Relaxed point defects in CsYSSe (P21/m)

Each is one defect in a periodic cell, named by the atoms that it adds and removes. Nearby atoms may have rearranged, and its site needn't be the most stable one. Unless it was free, the lattice is the bulk crystal's, which may come from another functional.

S in place of one Cs atom (Cs11S13Se12Y12, charge -3), loosely relaxed in r2SCAN:
48
Lattice="-4.8086 0 -8.2068 0 -12.4998 0 -9.6298 0 8.2134" pbc="T T T"
S -5.405 -11.461 -6.868
S -5.485 -7.231 -6.576
S -5.476 -3.168 -6.591
Cs -4.082 -9.486 -4.219
Cs -4.044 -0.917 -4.217
Cs -7.639 -11.461 -4.147
Cs -4.259 -5.205 -4.067
Cs -7.827 -7.295 -4.045
Cs -7.817 -3.112 -4.045
Se -10.107 -11.469 -1.744
Se -10.278 -7.231 -1.561
Se -10.281 -3.188 -1.573
Se -3.01 -11.452 -1.509
S -6.583 -9.346 -1.534
Se -3.047 -7.263 -1.527
S -6.64 -5.215 -1.453
Se -3.05 -3.151 -1.523
S -6.575 -1.071 -1.528
Y -12.933 -11.445 -0.758
Y -5.486 -11.456 -0.071
Y -9.019 -9.43 -0.055
Y -9.02 -1.002 -0.05
Y -5.507 -7.305 -0.02
Y -8.999 -5.208 0.018
Y -5.51 -3.117 -0.021
Y -1.774 -9.341 0.069
Y -12.691 -7.246 0.131
Y -1.749 -5.207 0.079
Y -12.691 -3.171 0.124
Y -1.766 -1.069 0.053
S -7.807 -11.462 1.285
Se -11.477 -9.515 1.32
Se -11.458 -0.935 1.344
S -7.862 -7.313 1.387
S -7.857 -3.111 1.394
Se -4.262 -9.372 1.564
Se -4.294 -5.208 1.594
Se -4.266 -1.044 1.562
Se -11.336 -5.217 1.756
Cs -6.72 -9.337 4.035
Cs -6.791 -1.065 4.03
Cs -10.184 -7.862 4.074
Cs -6.948 -5.224 4.088
Cs -10.184 -2.705 4.096
S -8.968 -11.422 4.935
S -9.068 -5.208 6.856
S -9.172 -1.421 6.924
S -9.195 -8.978 6.952

S in place of one Cs atom (Cs11S13Se12Y12, charge +2, atomic moments summing to 0.7 μB), loosely relaxed in r2SCAN:
48
Lattice="-4.8086 0 -8.2068 0 -12.4998 0 -9.6298 0 8.2134" pbc="T T T"
S -5.499 -11.453 -6.843
S -5.383 -7.232 -6.627
S -5.403 -3.194 -6.611
Cs -7.791 -11.412 -4.059
Cs -4.125 -9.531 -4.078
Cs -4.327 -1.039 -4.069
Cs -7.782 -7.298 -4.03
Cs -4.281 -5.226 -4.013
Cs -7.885 -3.08 -4
Se -10.277 -11.43 -1.559
Se -10.264 -7.219 -1.579
S -6.583 -9.386 -1.456
Se -2.994 -7.338 -1.498
Se -3 -3.115 -1.477
S -6.636 -5.16 -1.422
Se -10.338 -3.033 -1.442
S -6.578 -0.966 -1.443
Y -12.738 -11.282 -0.057
Y -9.01 -9.299 -0.043
Y -12.667 -7.257 0.008
Y -5.507 -7.267 0.002
Y -8.97 -5.17 0.036
Y -12.751 -3.338 0.042
Y -5.486 -3.101 0.023
Y -8.918 -0.986 -0.041
Y -5.718 -11.405 0.138
Y -1.825 -5.221 0.087
Y -1.639 -9.17 0.199
Y -1.673 -1.25 0.206
S -7.935 -11.396 1.435
S -7.845 -7.263 1.426
S -7.841 -3.052 1.429
Se -4.2 -9.417 1.488
Se -11.43 -9.299 1.507
Se -4.199 -0.931 1.498
Se -11.423 -5.198 1.647
Se -4.254 -5.196 1.6
Se -11.355 -0.816 1.736
S -10.934 -11.722 3.323
Cs -6.864 -9.4 4.068
Cs -6.745 -5.16 4.065
Cs -6.949 -0.906 4.094
Cs -10.167 -7.396 4.159
Cs -10.135 -3.141 4.226
Se -10.813 -12.359 5.41
S -9.084 -9.273 6.824
S -9.09 -5.228 6.82
S -8.918 -1.109 7.032

S in place of one Cs atom (Cs11S13Se12Y12, charge -2, atomic moments summing to 0.7 μB), loosely relaxed in r2SCAN:
48
Lattice="-4.8086 0 -8.2068 0 -12.4998 0 -9.6298 0 8.2134" pbc="T T T"
S -5.411 -11.469 -6.867
S -5.447 -7.275 -6.681
S -5.456 -3.173 -6.676
Cs -4.1 -9.492 -4.215
Cs -4.101 -0.958 -4.207
Cs -7.67 -11.471 -4.126
Cs -7.768 -7.312 -4.07
Cs -4.295 -5.221 -4.114
Cs -7.786 -3.109 -4.068
Se -10.148 -11.466 -1.696
Se -3.044 -7.285 -1.563
Se -10.255 -7.248 -1.589
Se -10.269 -3.159 -1.599
Se -3.052 -3.161 -1.55
Se -3.043 -11.473 -1.514
S -6.594 -9.365 -1.511
S -6.626 -5.211 -1.464
S -6.596 -1.073 -1.507
Y -12.84 -11.469 -0.445
Y -5.497 -11.473 -0.049
Y -9.001 -9.411 -0.049
Y -1.783 -9.369 0.012
Y -5.501 -7.304 -0.031
Y -8.978 -5.202 -0.013
Y -1.748 -5.226 0.032
Y -5.505 -3.119 -0.013
Y -1.769 -1.082 0.009
Y -9.009 -1.017 -0.041
Y -12.663 -7.26 0.073
Y -12.684 -3.165 0.068
S -7.832 -11.453 1.328
Se -11.457 -9.479 1.384
S -7.853 -7.302 1.392
S -7.857 -3.116 1.408
Se -11.443 -0.974 1.416
Se -4.244 -9.376 1.556
Se -4.258 -5.221 1.571
Se -4.267 -1.055 1.58
Se -11.365 -5.226 1.665
Cs -6.761 -9.369 4.019
Cs -6.935 -0.921 4.046
Cs -10.191 -7.618 4.075
Cs -6.844 -5.205 4.058
Cs -10.203 -2.941 4.115
S -9.148 -11.202 5.33
S -9.128 -9.049 6.839
S -9.052 -5.223 6.806
S -9.118 -1.372 6.841

S in place of one Y atom (Cs12S13Se12Y11, charge +1), loosely relaxed in r2SCAN:
48
Lattice="-4.8086 0 -8.2068 0 -12.4998 0 -9.6298 0 8.2134" pbc="T T T"
S -5.001 -11.458 -6.881
S -5.417 -7.284 -6.771
S -5.418 -3.132 -6.771
Cs -4.356 -5.21 -4.159
Cs -4.308 -9.355 -4.089
Cs -4.313 -1.064 -4.084
Cs -7.677 -11.459 -4.027
Cs -7.748 -7.28 -4.02
Cs -7.752 -3.136 -4.015
Se -10.124 -11.462 -1.581
Se -3.063 -7.259 -1.572
Se -3.067 -3.161 -1.564
Se -2.963 -11.458 -1.545
Se -10.242 -7.297 -1.519
Se -10.243 -3.119 -1.511
S -6.547 -9.383 -1.42
S -6.624 -5.21 -1.38
S -6.549 -1.038 -1.423
Y -8.898 -9.439 -0.072
Y -1.717 -9.269 -0.1
Y -12.784 -7.273 -0.13
Y -12.775 -3.15 -0.119
Y -1.717 -1.147 -0.103
Y -8.894 -0.98 -0.068
Y -5.49 -7.282 0.05
Y -8.989 -5.21 0.043
Y -1.796 -5.21 0.031
Y -5.401 -11.463 0.051
Y -5.496 -3.132 0.052
S -12.7 -11.457 0.419
Se -11.615 -9.664 1.442
Se -11.609 -0.75 1.445
S -7.803 -11.456 1.458
S -7.874 -7.345 1.467
Se -11.502 -5.219 1.532
S -7.878 -3.074 1.473
Se -4.109 -9.383 1.575
Se -4.217 -5.206 1.612
Se -4.107 -1.04 1.579
Cs -6.664 -9.392 4.107
Cs -10.239 -7.319 4.09
Cs -6.724 -5.208 4.076
Cs -10.245 -3.114 4.098
Cs -6.669 -1.031 4.11
Cs -10.027 -11.457 4.276
S -9.103 -9.224 6.67
S -9.103 -5.207 6.699
S -9.105 -1.208 6.666

S in place of one Y atom (Cs12S13Se12Y11, charge -1), relaxed in r2SCAN:
48
Lattice="-4.8086 0 -8.2068 0 -12.4998 0 -9.6298 0 8.2134" pbc="T T T"
S -5.405 -3.072 -6.762
S -5.672 -11.43 -6.653
S -5.437 -7.252 -6.716
Cs -4.25 -9.408 -4.223
Cs -4.246 -0.954 -4.233
Cs -7.826 -11.441 -4.059
Cs -7.73 -7.323 -4.071
Cs -4.27 -5.173 -4.141
Cs -7.717 -3.102 -4.058
Se -10.314 -11.674 -1.561
Se -3.038 -11.453 -1.558
Se -10.224 -7.347 -1.57
Se -10.216 -3.175 -1.556
Se -2.967 -3.063 -1.559
Se -3.055 -7.258 -1.546
S -6.611 -5.219 -1.471
S -6.685 -9.398 -1.429
S -6.651 -1.055 -1.439
S -12.632 -11.694 -1.348
Y -5.517 -11.453 -0.026
Y -1.742 -9.382 0.042
Y -12.703 -7.362 0.035
Y -5.469 -7.307 -0.016
Y -8.95 -5.263 0
Y -1.716 -5.182 0.014
Y -5.452 -3.141 -0.045
Y -9.041 -9.337 0.134
Y -12.573 -3.154 0.149
Y -8.977 -1.177 0.14
Y -1.785 -0.925 0.12
S -7.851 -11.487 1.438
S -7.809 -7.293 1.464
S -7.762 -3.231 1.463
Se -4.305 -9.363 1.577
Se -11.345 -9.263 1.645
Se -11.382 -5.24 1.58
Se -4.198 -5.196 1.562
Se -4.25 -1.061 1.562
Se -11.282 -1.208 1.691
Cs -6.735 -1.102 3.985
Cs -10.194 -11.428 4.138
Cs -6.812 -9.431 4.126
Cs -6.677 -5.273 4.096
Cs -10.166 -7.148 4.182
Cs -10.077 -3.229 4.194
S -9.219 -9.095 6.689
S -8.833 -1.068 6.725
S -8.971 -5.155 6.849

S in place of one Y atom (Cs12S13Se12Y11, charge -3), loosely relaxed in r2SCAN:
48
Lattice="-4.8086 0 -8.2068 0 -12.4998 0 -9.6298 0 8.2134" pbc="T T T"
S -5.419 -7.233 -6.72
S -5.415 -3.089 -6.741
S -5.751 -11.32 -6.552
Cs -4.207 -9.382 -4.231
Cs -4.26 -5.168 -4.167
Cs -4.187 -0.933 -4.241
Cs -7.747 -11.424 -3.968
Cs -7.682 -7.313 -4.047
Cs -7.679 -3.024 -4.037
Se -3.002 -11.418 -1.555
Se -10.184 -7.258 -1.585
Se -3.05 -7.226 -1.551
Se -10.199 -3.055 -1.571
Se -3.044 -3.103 -1.554
Se -10.065 -11.415 -1.54
S -6.606 -5.164 -1.46
S -6.561 -9.321 -1.408
S -6.555 -1.011 -1.403
S -13.378 -0.37 -0.51
Y -5.446 -11.414 0.026
Y -1.682 -9.363 0.032
Y -12.695 -7.378 -0.016
Y -5.464 -7.253 0.018
Y -8.949 -5.173 0.014
Y -1.715 -5.161 -0.009
Y -5.435 -3.076 0.01
Y -12.675 -2.952 0.004
Y -1.603 -0.91 0.034
Y -9.014 -9.379 0.053
Y -8.991 -0.949 0.076
Se -11.461 -5.203 1.44
S -7.763 -11.401 1.508
S -7.795 -7.21 1.469
S -7.762 -3.133 1.454
Se -4.262 -9.297 1.604
Se -11.309 -9.212 1.649
Se -4.164 -5.166 1.616
Se -4.198 -1.018 1.592
Se -11.144 -1.212 1.826
Cs -10.178 -3.543 4.007
Cs -6.67 -5.165 4.102
Cs -6.728 -0.93 4.146
Cs -10.125 -11.363 4.163
Cs -6.751 -9.388 4.201
Cs -10.142 -7.18 4.17
S -9.396 -1.574 6.224
S -9.168 -9.146 6.675
S -8.984 -5.197 6.843

S in place of one Y atom (Cs12S13Se12Y11, charge -5), loosely relaxed in r2SCAN:
48
Lattice="-4.8086 0 -8.2068 0 -12.4998 0 -9.6298 0 8.2134" pbc="T T T"
S -5.334 -7.303 -6.736
S -5.333 -3.112 -6.737
S -5.925 -11.468 -6.188
Cs -4.181 -9.426 -4.206
Cs -4.207 -5.213 -4.171
Cs -4.191 -1.005 -4.193
Cs -7.606 -7.393 -4.097
Cs -7.608 -3.019 -4.096
Cs -8.017 -11.451 -3.862
Se -10.082 -7.291 -1.616
Se -10.087 -3.127 -1.619
Se -3.148 -11.459 -1.541
Se -3.006 -7.285 -1.525
S -6.534 -5.208 -1.472
Se -3.015 -3.136 -1.524
Se -10.191 -11.458 -1.391
S -6.591 -9.367 -1.381
S -6.599 -1.055 -1.381
Y -12.642 -7.341 -0.065
Y -12.64 -3.082 -0.062
Y -1.362 -9.619 -0.036
Y -5.408 -7.327 0.024
Y -8.876 -5.207 -0.013
Y -1.677 -5.207 0
Y -5.408 -3.087 0.029
Y -1.363 -0.798 -0.041
Y -5.445 -11.462 0.073
Y -9.022 -9.417 0.096
Y -9.029 -1.002 0.096
Se -11.363 -5.212 1.381
S -7.805 -11.46 1.534
S -7.759 -7.242 1.477
S -7.761 -3.172 1.478
Se -4.252 -9.347 1.607
Se -4.143 -5.21 1.649
Se -4.256 -1.068 1.618
Se -11.305 -9.21 1.668
Se -11.315 -1.209 1.665
Cs -10.266 -7.012 4.038
Cs -6.738 -5.207 4.146
Cs -10.29 -3.422 4.05
Cs -10.16 -11.475 4.247
Cs -6.723 -9.458 4.199
Cs -6.723 -0.958 4.205
S -9.041 -8.681 6.344
S -9.054 -1.743 6.346
S -9.004 -5.209 6.845
S -9.368 -11.456 7.442

S in place of one Y atom (Cs12S13Se12Y11, charge -2, atomic moments summing to 0.6 μB), loosely relaxed in r2SCAN:
48
Lattice="-4.8086 0 -8.2068 0 -12.4998 0 -9.6298 0 8.2134" pbc="T T T"
S -5.416 -7.254 -6.731
S -5.441 -3.135 -6.722
S -5.713 -11.36 -6.602
Cs -4.198 -9.374 -4.23
Cs -4.283 -5.196 -4.151
Cs -4.227 -0.968 -4.198
Cs -7.697 -7.302 -4.051
Cs -7.719 -11.395 -3.997
Cs -7.72 -3.054 -4.029
Se -10.064 -11.442 -1.583
Se -2.984 -11.441 -1.565
Se -10.196 -7.249 -1.585
Se -3.05 -7.237 -1.564
Se -10.235 -3.075 -1.557
Se -3.021 -3.104 -1.551
S -6.608 -5.165 -1.455
S -6.561 -9.328 -1.411
S -6.541 -1.023 -1.436
S -13.37 -0.327 -0.192
Y -5.438 -11.412 0.003
Y -9.024 -9.381 0.034
Y -1.686 -9.336 -0.023
Y -12.692 -7.379 -0.019
Y -5.469 -7.258 0.013
Y -8.951 -5.179 0.015
Y -1.727 -5.195 0.003
Y -5.448 -3.093 0.005
Y -8.939 -0.954 -0.009
Y -12.69 -3.05 0.058
Y -1.684 -0.973 0.077
S -7.766 -11.417 1.474
S -7.798 -7.23 1.454
Se -11.448 -5.192 1.5
S -7.789 -3.107 1.451
Se -4.234 -9.32 1.58
Se -11.318 -9.214 1.635
Se -4.178 -5.167 1.602
Se -4.195 -1.028 1.584
Se -11.205 -1.183 1.727
Cs -10.135 -11.321 4.114
Cs -6.684 -5.18 4.088
Cs -10.163 -3.382 4.077
Cs -6.676 -0.954 4.078
Cs -6.738 -9.385 4.178
Cs -10.135 -7.151 4.155
S -9.258 -1.374 6.362
S -9.159 -9.156 6.659
S -8.992 -5.174 6.832

S in place of one Y atom (Cs12S13Se12Y11, charge -4, atomic moments summing to 0.6 μB), loosely relaxed in r2SCAN:
48
Lattice="-4.8086 0 -8.2068 0 -12.4998 0 -9.6298 0 8.2134" pbc="T T T"
S -5.358 -7.312 -6.768
S -5.351 -3.115 -6.772
S -6.072 -11.485 -6.229
Cs -4.185 -9.452 -4.262
Cs -4.208 -5.216 -4.204
Cs -4.183 -0.996 -4.243
Cs -7.623 -7.367 -4.098
Cs -7.619 -3.029 -4.103
Cs -7.983 -11.428 -3.791
Se -3.079 -11.464 -1.578
Se -10.112 -7.304 -1.619
Se -3.005 -7.295 -1.569
Se -10.115 -3.118 -1.626
Se -3.006 -3.129 -1.569
S -6.555 -5.212 -1.489
Se -10.234 -11.46 -1.413
S -6.575 -9.367 -1.413
S -6.579 -1.041 -1.408
Y -12.643 -7.38 -0.071
Y -12.638 -3.043 -0.066
Y -5.441 -11.453 0.043
S -14.095 -11.449 -0.037
Y -1.495 -9.552 -0.017
Y -5.413 -7.316 -0.007
Y -8.905 -5.204 -0.019
Y -1.687 -5.21 -0.033
Y -5.417 -3.103 -0.008
Y -1.484 -0.875 -0.021
Y -9.015 -9.423 0.079
Y -9.025 -1 0.076
S -7.756 -7.239 1.447
Se -11.397 -5.213 1.394
S -7.78 -11.465 1.517
S -7.755 -3.17 1.451
Se -4.209 -9.341 1.571
Se -4.137 -5.209 1.603
Se -4.229 -1.07 1.564
Se -11.275 -9.21 1.679
Se -11.283 -1.206 1.679
Cs -6.708 -9.413 4.141
Cs -10.2 -7.023 4.058
Cs -6.683 -5.207 4.096
Cs -10.2 -3.4 4.053
Cs -6.699 -1.008 4.147
Cs -10.061 -11.465 4.318
S -9.103 -8.873 6.403
S -9.106 -1.556 6.399
S -8.978 -5.21 6.811

Se in place of one Cs atom (Cs11S12Se13Y12, charge +1), relaxed in r2SCAN:
48
Lattice="-4.8086 0 -8.2068 0 -12.4998 0 -9.6298 0 8.2134" pbc="T T T"
S -5.341 -11.458 -6.77
S -5.414 -7.28 -6.708
S -5.417 -3.136 -6.711
Cs -7.693 -11.458 -4.089
Cs -4.223 -9.376 -4.113
Cs -4.334 -5.21 -4.068
Cs -4.223 -1.045 -4.113
Cs -7.789 -7.308 -4.003
Cs -7.791 -3.113 -4.001
Se -10.193 -11.47 -1.557
Se -2.908 -11.459 -1.567
S -6.491 -9.364 -1.483
Se -2.992 -7.279 -1.524
Se -2.993 -3.142 -1.522
S -6.487 -1.058 -1.49
Se -10.294 -7.348 -1.423
S -6.639 -5.215 -1.394
Se -10.296 -3.071 -1.427
Y -12.775 -11.453 -0.157
Y -8.763 -9.417 -0.078
Y -8.754 -1.013 -0.079
Y -5.334 -11.463 -0.021
Y -1.748 -9.377 0.037
Y -5.437 -7.28 0.023
Y -12.8 -7.202 -0.004
Y -12.806 -3.222 -0.013
Y -5.443 -3.141 0.022
Y -1.749 -1.039 0.036
Y -8.963 -5.208 0.082
Y -1.821 -5.211 0.08
S -7.716 -11.461 1.345
S -7.8 -7.313 1.456
S -7.801 -3.11 1.465
Se -11.21 -9.545 1.584
Se -4.19 -9.372 1.597
Se -11.469 -5.21 1.637
Se -4.216 -5.208 1.626
Se -4.189 -1.052 1.597
Se -11.199 -0.872 1.598
Se -11.165 -11.459 3.023
Cs -6.837 -9.482 4.061
Cs -6.687 -5.211 4.112
Cs -6.836 -0.946 4.061
Cs -10.15 -7.389 4.204
Cs -10.143 -3.042 4.202
S -9.003 -9.32 6.825
S -9.072 -5.217 6.776
S -9 -1.096 6.832

Se in place of one Cs atom (Cs11S12Se13Y12, charge +3), loosely relaxed in r2SCAN:
48
Lattice="-4.8086 0 -8.2068 0 -12.4998 0 -9.6298 0 8.2134" pbc="T T T"
S -5.404 -11.456 -6.82
S -5.325 -7.302 -6.812
S -5.33 -3.126 -6.803
Cs -4.27 -9.376 -4.18
Cs -4.277 -1.052 -4.181
Cs -7.759 -7.304 -4.081
Cs -4.264 -5.214 -4.098
Cs -7.762 -3.116 -4.077
Cs -7.766 -11.456 -4.037
Se -2.694 -11.471 -1.708
Se -10.315 -11.461 -1.559
Se -10.29 -7.295 -1.601
Se -2.946 -7.35 -1.564
Se -10.292 -3.123 -1.596
Se -2.944 -3.068 -1.557
S -6.584 -9.416 -1.468
S -6.572 -5.212 -1.502
S -6.584 -1.007 -1.466
Y -8.871 -5.209 -0.065
Y -8.985 -9.346 -0.048
Y -5.462 -7.289 -0.047
Y -1.728 -5.214 -0.033
Y -5.463 -3.134 -0.046
Y -8.983 -1.073 -0.047
Y -5.767 -11.46 0.104
Y -12.53 -7.118 0.107
Y -12.546 -3.296 0.096
Y -12.511 -11.459 0.227
Y -1.823 -9.276 0.198
Y -1.824 -1.152 0.213
S -7.818 -7.288 1.371
S -7.818 -3.129 1.373
S -7.977 -11.459 1.453
Se -4.24 -9.44 1.514
Se -11.427 -9.309 1.549
Se -4.162 -5.211 1.506
Se -4.246 -0.984 1.522
Se -11.314 -5.202 1.645
Se -11.426 -1.107 1.553
Cs -6.754 -9.417 3.971
Cs -6.689 -5.21 3.982
Cs -6.761 -1.001 3.977
Cs -10.076 -7.338 4.126
Cs -10.073 -3.079 4.13
Se -10.144 -11.495 5.595
S -9.2 -9.746 6.553
S -9.173 -0.711 6.61
S -8.947 -5.212 6.787

Se in place of one Cs atom (Cs11S12Se13Y12, charge -1), relaxed in r2SCAN:
48
Lattice="-4.8086 0 -8.2068 0 -12.4998 0 -9.6298 0 8.2134" pbc="T T T"
S -5.376 -11.494 -6.727
S -5.413 -7.266 -6.686
S -5.377 -3.129 -6.719
Cs -7.698 -11.497 -4.076
Cs -4.261 -9.356 -4.1
Cs -4.27 -5.191 -4.103
Cs -7.669 -3.115 -4.064
Cs -3.949 -0.85 -4.146
Cs -7.797 -7.331 -4.032
Se -10.225 -11.487 -1.632
Se -10.228 -3.192 -1.639
S -6.549 -9.391 -1.465
Se -10.29 -7.381 -1.518
Se -2.993 -7.29 -1.494
Se -2.991 -3.142 -1.534
S -6.529 -1.087 -1.502
Se -2.961 -11.457 -1.442
S -6.597 -5.254 -1.439
Y -12.704 -11.565 -0.051
Y -8.869 -9.455 -0.051
Y -8.934 -1.077 -0.081
Y -5.42 -11.5 -0.01
Y -5.449 -7.322 0.027
Y -12.731 -7.227 0.047
Y -8.966 -5.255 -0.013
Y -12.673 -3.127 -0.016
Y -5.468 -3.146 -0.013
Y -1.734 -1.052 0.05
Y -1.722 -9.398 0.06
Y -1.748 -5.2 0.065
S -7.791 -11.526 1.311
S -7.831 -7.338 1.415
S -7.83 -3.167 1.404
Se -11.348 -1.102 1.442
Se -11.305 -9.556 1.579
Se -4.235 -9.4 1.628
Se -11.397 -5.209 1.596
Se -4.21 -5.215 1.596
Se -4.221 -1.09 1.598
Se -10.785 -10.535 3.702
Cs -6.889 -0.97 4.015
Cs -7.084 -9.575 4.055
Cs -6.741 -5.288 4.051
Cs -10.15 -2.981 4.132
Cs -10.159 -7.247 4.204
S -9.027 -5.236 6.805
S -9.043 -1.097 6.786
S -8.958 -9.355 6.95

Se in place of one Cs atom (Cs11S12Se13Y12, charge -3), loosely relaxed in r2SCAN:
48
Lattice="-4.8086 0 -8.2068 0 -12.4998 0 -9.6298 0 8.2134" pbc="T T T"
S -5.382 -11.458 -6.835
S -5.463 -7.239 -6.564
S -5.459 -3.17 -6.573
Cs -4.029 -9.505 -4.188
Cs -3.994 -0.905 -4.185
Cs -7.63 -11.464 -4.121
Cs -7.8 -7.294 -4.027
Cs -4.233 -5.208 -4.05
Cs -7.795 -3.116 -4.029
Se -10.131 -11.464 -1.735
Se -10.263 -7.236 -1.555
Se -10.261 -3.191 -1.561
Se -3.016 -11.455 -1.463
S -6.571 -9.348 -1.516
Se -3.03 -7.268 -1.502
Se -3.027 -3.15 -1.5
S -6.566 -1.077 -1.513
S -6.622 -5.211 -1.437
Y -12.931 -11.453 -0.692
Y -5.482 -11.461 -0.047
Y -9.009 -9.43 -0.042
Y -5.495 -7.304 -0.004
Y -8.984 -5.212 0.03
Y -5.493 -3.116 -0.002
Y -9.013 -1 -0.039
Y -1.758 -9.346 0.085
Y -12.668 -7.246 0.142
Y -1.732 -5.209 0.101
Y -12.669 -3.175 0.144
Y -1.752 -1.067 0.078
S -7.803 -11.462 1.289
Se -11.466 -9.514 1.332
S -7.85 -7.317 1.403
S -7.846 -3.11 1.401
Se -11.447 -0.93 1.354
Se -4.251 -9.368 1.589
Se -4.281 -5.211 1.615
Se -4.251 -1.049 1.588
Se -11.317 -5.215 1.77
Cs -6.739 -9.354 4.044
Cs -6.77 -1.063 4.039
Cs -10.174 -7.832 4.095
Cs -6.938 -5.221 4.101
Cs -10.162 -2.688 4.122
Se -9.196 -11.442 4.83
S -9.055 -5.208 6.873
S -9.163 -8.993 6.966
S -9.148 -1.414 6.955

Se in place of one Cs atom (Cs11S12Se13Y12, charge +2, atomic moments summing to 0.6 μB), relaxed in r2SCAN:
48
Lattice="-4.8086 0 -8.2068 0 -12.4998 0 -9.6298 0 8.2134" pbc="T T T"
S -5.401 -11.459 -6.799
S -5.352 -7.298 -6.801
S -5.358 -3.128 -6.793
Cs -4.23 -9.38 -4.193
Cs -4.232 -1.046 -4.188
Cs -7.75 -7.297 -4.082
Cs -4.267 -5.212 -4.109
Cs -7.754 -3.121 -4.081
Cs -7.754 -11.46 -4.043
Se -2.923 -11.459 -1.651
Se -10.289 -11.461 -1.581
Se -10.278 -7.302 -1.622
Se -2.958 -7.336 -1.565
Se -10.276 -3.118 -1.617
Se -2.955 -3.085 -1.563
S -6.576 -9.399 -1.478
S -6.584 -5.21 -1.493
S -6.577 -1.026 -1.478
Y -8.975 -9.36 -0.057
Y -8.91 -5.209 -0.07
Y -8.972 -1.06 -0.053
Y -5.646 -11.462 0.043
Y -5.462 -7.288 -0.047
Y -1.738 -5.213 -0.025
Y -12.589 -3.231 0.045
Y -5.459 -3.131 -0.045
Y -12.577 -7.175 0.053
Y -12.526 -11.471 0.179
Y -1.814 -9.302 0.157
Y -1.808 -1.122 0.16
S -7.892 -11.457 1.39
S -7.824 -7.288 1.362
S -7.821 -3.133 1.362
Se -4.236 -9.407 1.545
Se -11.41 -9.326 1.532
Se -4.178 -5.211 1.511
Se -4.235 -1.014 1.548
Se -11.365 -5.205 1.591
Se -11.398 -1.094 1.55
Cs -6.798 -9.445 3.971
Cs -6.705 -5.211 3.984
Cs -6.804 -0.978 3.975
Cs -10.104 -7.358 4.109
Cs -10.099 -3.072 4.11
Se -10.147 -11.477 5.921
S -9.082 -9.55 6.648
S -9.053 -0.914 6.683
S -8.979 -5.21 6.773

Se in place of one Cs atom (Cs11S12Se13Y12, charge -2, atomic moments summing to 0.6 μB), loosely relaxed in r2SCAN:
48
Lattice="-4.8086 0 -8.2068 0 -12.4998 0 -9.6298 0 8.2134" pbc="T T T"
S -5.369 -11.465 -6.683
S -5.386 -7.271 -6.674
S -5.38 -3.14 -6.677
Cs -7.672 -11.477 -4.06
Cs -3.908 -9.544 -4.11
Cs -7.707 -7.309 -4.052
Cs -4.214 -5.208 -4.097
Cs -7.696 -3.114 -4.056
Cs -3.896 -0.88 -4.115
Se -10.242 -11.467 -1.688
Se -10.258 -7.276 -1.67
Se -10.254 -3.15 -1.68
S -6.55 -9.364 -1.487
Se -3 -7.293 -1.485
Se -2.996 -3.138 -1.487
S -6.543 -1.079 -1.495
Se -3.005 -11.469 -1.351
S -6.586 -5.219 -1.447
Y -12.692 -11.456 -0.056
Y -8.985 -9.395 -0.088
Y -8.99 -5.215 -0.056
Y -8.978 -1.043 -0.1
Y -5.469 -11.469 0.012
Y -12.685 -7.294 -0.016
Y -5.476 -7.315 0.019
Y -12.687 -3.127 -0.026
Y -5.474 -3.122 0.018
Y -1.729 -9.389 0.095
Y -1.723 -5.215 0.07
Y -1.734 -1.038 0.101
S -7.85 -11.474 1.257
Se -11.386 -9.36 1.385
S -7.867 -7.293 1.378
S -7.865 -3.13 1.379
Se -11.373 -1.065 1.396
Se -11.38 -5.2 1.575
Se -4.223 -5.214 1.61
Se -4.262 -9.368 1.655
Se -4.27 -1.072 1.658
Cs -7.046 -9.525 4.026
Cs -6.827 -5.211 4.008
Cs -7.1 -0.853 4.024
Cs -10.191 -7.588 4.139
Cs -10.19 -2.85 4.147
Se -10.276 -11.349 4.159
S -9.072 -5.206 6.743
S -9.061 -9.332 6.892
S -9.071 -1.091 6.878

Se in place of one Y atom (Cs12S12Se13Y11, charge -1), loosely relaxed in r2SCAN:
48
Lattice="-4.8086 0 -8.2068 0 -12.4998 0 -9.6298 0 8.2134" pbc="T T T"
S -5.402 -11.356 -6.844
S -5.441 -7.241 -6.761
S -5.431 -3.081 -6.747
Cs -4.223 -0.952 -4.252
Cs -4.3 -9.368 -4.202
Cs -4.279 -5.127 -4.179
Cs -7.776 -11.467 -4.059
Cs -7.705 -7.286 -4.073
Cs -7.712 -3.11 -4.046
Se -3.047 -11.429 -1.581
Se -10.205 -7.345 -1.582
Se -3.124 -7.213 -1.583
Se -3.001 -3.071 -1.567
Se -10.195 -3.154 -1.548
Se -10.352 -11.561 -1.407
S -6.65 -9.402 -1.438
S -6.62 -5.218 -1.448
S -6.632 -1.051 -1.414
Se -12.508 -11.395 -0.073
Y -1.727 -9.303 -0.077
Y -12.799 -7.287 -0.134
Y -5.467 -11.473 0.007
Y -8.968 -9.412 0.029
Y -5.478 -7.288 0.003
Y -8.969 -5.252 0.012
Y -1.751 -5.161 0
Y -5.447 -3.133 -0.016
Y -1.661 -0.954 0.002
Y -12.628 -3.058 0.084
Y -8.963 -1.151 0.168
Se -11.554 -9.518 1.394
S -7.809 -11.467 1.482
S -7.862 -7.347 1.467
Se -11.442 -5.274 1.495
S -7.739 -3.229 1.48
Se -4.236 -9.359 1.575
Se -4.202 -5.204 1.586
Se -4.19 -1.041 1.571
Se -11.156 -1.415 1.841
Cs -10.36 -7.246 3.977
Cs -6.702 -5.291 4.095
Cs -6.724 -1.088 4.093
Cs -10.124 -11.472 4.233
Cs -6.772 -9.438 4.156
Cs -10.027 -3.306 4.277
S -9.327 -8.916 6.483
S -9.021 -5.131 6.813
S -8.953 -1.037 6.802
